Relaxed surfaces of InCu2S3 (Cc)

Miller indices refer to the conventional cell with roughly a = 6.6 Å, b = 11.4 Å, c = 6.6 Å, beta = 109.5°. A slab's termination, or an adsorbate's site, needn't be the most stable one. Unless it was free, the lattice is the bulk crystal's, which may come from another functional.

A (010) slab (8 Cu, 4 In and 12 S atoms), relaxed in r2SCAN+rVV10 with the first 8 atoms held:
24
Lattice="6.5678 0 0 2.186 6.2446 0 0 0 24.1678" pbc="T T F"
Cu 2.197 6.181 11.137
S 4.377 5.613 11.171
S 6.658 2.242 11.277
In 4.344 3.154 11.268
S 7.584 5.391 12.891
Cu 3.314 0.018 13.027
Cu 1.123 3.14 13.122
S 3.208 2.269 13.257
S 6.489 2.265 7.088
S 4.202 5.325 7.463
Cu 0.23 0.211 7.794
Cu 4.662 3.259 7.779
In 7.586 3.124 9.097
S 3.338 2.175 9.185
Cu 5.369 6.079 9.168
S 7.611 5.6 9.283
S 4.428 5.316 14.848
In 6.531 0.032 14.889
S 6.46 2.484 14.926
Cu 4.252 2.997 15.173
Cu 1.234 3.436 16.359
In 3.469 0.392 16.494
S 3.14 2.644 17.131
S 7.737 5.538 17.076

A (010) slab (8 Cu, 4 In and 12 S atoms), relaxed in r2SCAN+rVV10:
24
Lattice="6.5678 0 0 2.186 6.2446 0 0 0 23.9356" pbc="T T F"
S 4.344 5.584 7.008
S 6.711 2.236 7.103
Cu 0.231 0.124 7.718
In 4.659 3.319 7.723
Cu 5.385 6.216 8.916
Cu 7.604 3.044 9.021
S 7.506 5.347 8.972
S 3.15 2.221 9.298
S 4.404 5.35 10.871
In 6.465 0.004 10.957
S 6.53 2.479 10.986
Cu 4.331 3.02 11.059
S 3.246 2.479 12.95
Cu 7.615 3.02 12.877
In 3.181 0.004 12.979
S 7.688 5.35 13.064
S 6.434 2.221 14.637
Cu 4.32 3.044 14.914
S 4.222 5.347 14.964
Cu 8.669 6.216 15.02
Cu 3.515 0.124 16.217
In 1.375 3.319 16.213
S 3.427 2.236 16.833
S 7.628 5.584 16.928

A (110) slab (8 Cu, 4 In and 12 S atoms), relaxed in r2SCAN+rVV10 with the first 9 atoms held:
24
Lattice="6.5678 0 0 1.093 6.5176 0 0 0 24.8202" pbc="T T F"
In 3.251 0.941 10.292
S 5.565 0.512 11.097
Cu 6.598 2.561 11.192
S 2.115 2.263 12.022
Cu 3.295 4.181 12.169
S 5.475 3.878 12.651
Cu 6.579 5.802 13.053
S 2.191 5.56 13.569
Cu 2.221 0.982 13.887
S 6.254 0.443 7.095
Cu 1.001 1.908 7.924
S 3.196 2.02 8.061
Cu 4.359 3.64 8.91
S 6.547 3.477 9.121
In 1.034 5.724 9.128
S 3.317 5.193 10.077
S 4.302 0.486 14.571
In 5.399 2.701 14.811
S 1.22 2.309 15.475
In 2.254 4.609 15.901
Cu 5.937 5.845 16.376
S 4.529 4.066 16.659
Cu 0.508 0.846 16.845
S 1.031 5.584 17.814

A (101) slab (24 Cu, 12 In and 36 S atoms), relaxed in r2SCAN+rVV10 with the first 24 atoms held:
72
Lattice="10.7528 0 0 0 11.442 0 0 0 24.13" pbc="T T F"
S 1.417 6.679 10.984
S 6.793 10.484 10.984
In 2.665 1.055 11.059
S 6.602 2.677 11.12
S 1.226 3.044 11.12
In 8.042 4.666 11.059
Cu 2.708 8.534 11.107
Cu 8.085 8.629 11.107
Cu 8.022 0.923 11.162
Cu 2.646 4.798 11.162
S 6.722 6.784 11.239
S 1.346 10.379 11.239
S 9.466 0.958 12.891
S 4.09 4.763 12.891
Cu 0.005 2.813 13.014
Cu 5.382 2.908 13.014
In 10.715 6.776 12.966
S 3.899 8.398 13.027
S 9.275 8.765 13.027
In 5.339 10.388 12.966
S 4.019 1.063 13.146
S 9.396 4.658 13.146
Cu 5.319 6.644 13.07
Cu 10.696 10.519 13.07
S 1.216 2.692 7.113
S 6.592 3.029 7.113
S 6.846 6.586 7.113
S 1.47 10.577 7.113
S 1.3 6.872 7.181
S 6.676 10.291 7.181
In 7.629 0.969 7.736
In 2.252 4.752 7.736
Cu 2.447 1.007 7.798
Cu 7.824 4.714 7.798
Cu 7.738 8.471 7.765
Cu 2.362 8.692 7.765
S 4.187 0.921 9.112
Cu 5.501 2.798 9.097
Cu 0.125 2.923 9.097
S 9.564 4.8 9.112
Cu 0.088 6.685 9.113
In 5.419 6.749 9.084
In 0.043 10.414 9.084
Cu 5.464 10.478 9.113
S 9.47 1.093 9.35
S 4.093 4.628 9.35
S 9.359 8.417 9.255
S 3.983 8.746 9.255
S 6.872 6.677 14.755
S 1.496 10.486 14.755
In 8.009 1.071 14.906
S 1.235 2.625 14.897
S 6.612 3.096 14.897
In 2.632 4.65 14.906
Cu 2.804 8.607 15.029
Cu 8.181 8.556 15.029
Cu 2.766 0.92 15.096
Cu 8.142 4.801 15.096
S 1.331 6.807 15.056
S 6.707 10.356 15.056
In 5.061 6.831 16.322
In 10.437 10.332 16.322
Cu 10.369 2.751 16.374
Cu 4.993 2.97 16.374
Cu 10.293 6.639 16.376
Cu 4.917 10.524 16.376
S 4.178 1.039 16.776
S 9.554 4.682 16.776
S 9.308 0.935 17.043
S 3.931 4.786 17.043
S 9.231 8.42 17.056
S 3.855 8.743 17.056

A (22-1) slab (16 Cu, 8 In and 24 S atoms), relaxed in r2SCAN+rVV10 with the first 18 atoms held:
48
Lattice="6.6086 0 0 1.1394 12.5535 0 0 0 25.3468" pbc="T T F"
Cu 0.885 0.561 10.548
Cu 4.166 10.056 11.049
S 6.253 9.23 11.287
Cu 6.303 6.973 11.459
S 1.887 6.32 11.67
S 4.271 3.24 12.033
In 1.846 3.852 11.974
In 4.215 0.773 12.345
S 6.543 0.01 12.52
Cu 7.498 10.329 12.827
S 2.989 9.482 12.884
S 5.19 6.418 13.351
Cu 3.11 7.287 13.376
Cu 5.252 4.228 13.877
S 0.731 3.402 14.115
Cu 0.781 1.146 14.288
S 2.973 0.493 14.499
In 4.072 10.578 14.802
S 6.557 8.628 6.962
S 1.71 5.542 7.647
Cu 4.672 8.812 7.891
Cu 6.459 6.753 8.108
S 3.878 2.532 8.382
Cu 2.048 3.622 8.589
S 7.492 12.221 8.752
In 7.244 9.825 9.03
Cu 4.412 0.58 9.074
S 3.067 9.05 9.276
In 3.024 6.563 9.441
S 5.368 5.782 9.746
Cu 5.152 3.52 9.891
S 0.701 2.75 10.087
S 4.099 12.263 10.503
S 6.494 9.961 14.845
In 6.453 7.516 15.178
S 2.151 6.668 15.337
S 4.012 3.528 15.676
Cu 1.922 4.457 15.776
S 6.243 0.613 16.196
Cu 1.244 11.023 16.231
Cu 4.072 1.342 16.374
Cu 3.431 7.896 16.65
S 3.012 10.024 16.954
In 5.577 4.696 17.051
S 5.362 7.09 17.402
In 1.349 1.591 17.606
S 1.102 4.017 17.941
S 3.335 0.605 18.328
